Relaxed structures: PdN2

One point defect at a time was put into PdN2: N vacancy; Pd vacancy. The perfect cell has 48 atoms. Its lattice was held, and the atoms relaxed.

PdN2 (Pa-3), relaxed in r2SCAN:
{"group": "Pa-3", "cell": {"a": 5.055}, "sites": [["N", "8c", 0.0692, 0.0692, 0.0692], ["Pd", "4b", 0, 0, 0.5]]}

PdN2 (Pa-3), relaxed in r2SCAN+D3(BJ)-ATM:
{"group": "Pa-3", "cell": {"a": 5.029}, "sites": [["N", "8c", 0.0698, 0.0698, 0.0698], ["Pd", "4b", 0, 0, 0.5]]}

A neutral N vacancy in PdN2 (Pa-3), 48-atom cell, relaxed in r2SCAN:
{"group": "R3", "cell": {"a": 14.298, "c": 8.756}, "sites": [["N", "3a", 0, 0, 0.5784], ["N", "9b", 0.0047, 0.5022, 0.5659], ["N", "9b", 0.0053, 0.5026, 0.4284], ["N", "9b", 0.0206, 0.2241, 0.4748], ["N", "9b", 0.0231, 0.728, 0.4772], ["N", "9b", 0.0357, 0.1424, 0.1494], ["N", "9b", 0.0588, 0.8712, 0.1929], ["N", "9b", 0.0621, 0.3714, 0.1901], ["N", "9b", 0.1311, 0.6914, 0.1883], ["N", "9b", 0.143, 0.1058, 0.8595], ["N", "9b", 0.1897, 0.0608, 0.8109], ["Pd", "3a", 0, 0, 0.0029], ["Pd", "9b", 0.0006, 0.5006, 0.0001], ["Pd", "9b", 0.0777, 0.1562, 0.6601], ["Pd", "9b", 0.0837, 0.4159, 0.666], ["Pd", "9b", 0.0839, 0.6673, 0.6663], ["Pd", "9b", 0.1654, 0.083, 0.3355]]}

A neutral N vacancy in PdN2 (Pa-3), 48-atom cell, relaxed in PBEsol:
{"group": "R3", "cell": {"a": 13.713, "c": 8.397}, "sites": [["N", "3a", 0, 0, 0.5693], ["N", "9b", 0.0014, 0.5006, 0.5749], ["N", "9b", 0.025, 0.2233, 0.4738], ["N", "9b", 0.0255, 0.7251, 0.4749], ["N", "9b", 0.0316, 0.1402, 0.1444], ["N", "9b", 0.0569, 0.8657, 0.1941], ["N", "9b", 0.0586, 0.3663, 0.1924], ["N", "9b", 0.1354, 0.6926, 0.1918], ["N", "9b", 0.1402, 0.1084, 0.8576], ["N", "9b", 0.1666, 0.3334, 0.7574], ["N", "9b", 0.1913, 0.0573, 0.8066], ["Pd", "3a", 0, 0, 0.0008], ["Pd", "9b", 0, 0.5, 0], ["Pd", "9b", 0.0816, 0.1634, 0.6635], ["Pd", "9b", 0.0836, 0.4166, 0.667], ["Pd", "9b", 0.0836, 0.6669, 0.667], ["Pd", "9b", 0.1641, 0.0823, 0.337]]}

A neutral N vacancy in PdN2 (Pa-3), 48-atom cell, relaxed in r2SCAN+D3(BJ)-ATM:
{"group": "R3", "cell": {"a": 14.223, "c": 8.71}, "sites": [["N", "3a", 0, 0, 0.5771], ["N", "9b", 0.0041, 0.5019, 0.5669], ["N", "9b", 0.0046, 0.5023, 0.428], ["N", "9b", 0.0211, 0.2241, 0.4748], ["N", "9b", 0.0233, 0.7277, 0.4771], ["N", "9b", 0.0354, 0.1422, 0.1488], ["N", "9b", 0.0587, 0.8707, 0.1929], ["N", "9b", 0.0617, 0.371, 0.1903], ["N", "9b", 0.1314, 0.6914, 0.1888], ["N", "9b", 0.1427, 0.1061, 0.859], ["N", "9b", 0.1897, 0.0604, 0.8103], ["Pd", "3a", 0, 0, 0.0025], ["Pd", "9b", 0.0005, 0.5005, 0.0001], ["Pd", "9b", 0.0783, 0.1573, 0.6605], ["Pd", "9b", 0.0836, 0.416, 0.6661], ["Pd", "9b", 0.0839, 0.6672, 0.6664], ["Pd", "9b", 0.1651, 0.0829, 0.3358]]}

A neutral Pd vacancy in PdN2 (Pa-3), 48-atom cell, relaxed in r2SCAN:
{"group": "R-3", "cell": {"a": 14.298, "c": 8.756}, "sites": [["N", "6c", 0, 0, 0.4308], ["N", "18f", 0.0002, 0.5002, 0.4312], ["N", "18f", 0.0235, 0.728, 0.4761], ["N", "18f", 0.024, 0.2274, 0.4761], ["N", "18f", 0.0352, 0.149, 0.1492], ["N", "18f", 0.0584, 0.8738, 0.1844], ["Pd", "9e", 0, 0.5, 0], ["Pd", "18f", 0.0003, 0.7494, 0.9987], ["Pd", "18f", 0.0825, 0.9167, 0.6651]]}

A neutral Pd vacancy in PdN2 (Pa-3), 48-atom cell, relaxed in PBEsol:
{"group": "R-3", "cell": {"a": 13.713, "c": 8.397}, "sites": [["N", "6c", 0, 0, 0.4238], ["N", "18f", 0.0004, 0.5004, 0.4241], ["N", "18f", 0.0259, 0.7261, 0.4741], ["N", "18f", 0.0261, 0.2252, 0.4734], ["N", "18f", 0.0319, 0.1461, 0.1457], ["N", "18f", 0.0565, 0.8703, 0.1859], ["Pd", "9e", 0, 0.5, 0], ["Pd", "18f", 0.0004, 0.7499, 0.9993], ["Pd", "18f", 0.0826, 0.9168, 0.666]]}

A neutral Pd vacancy in PdN2 (Pa-3), 48-atom cell, relaxed in r2SCAN+D3(BJ)-ATM:
{"group": "R-3", "cell": {"a": 14.223, "c": 8.71}, "sites": [["N", "6c", 0, 0, 0.4302], ["N", "18f", 0.0002, 0.5002, 0.4306], ["N", "18f", 0.0237, 0.7279, 0.476], ["N", "18f", 0.0242, 0.2273, 0.4758], ["N", "18f", 0.0349, 0.1484, 0.1486], ["N", "18f", 0.0582, 0.8735, 0.1846], ["Pd", "9e", 0, 0.5, 0], ["Pd", "18f", 0.0004, 0.7494, 0.9989], ["Pd", "18f", 0.0826, 0.9168, 0.6651]]}
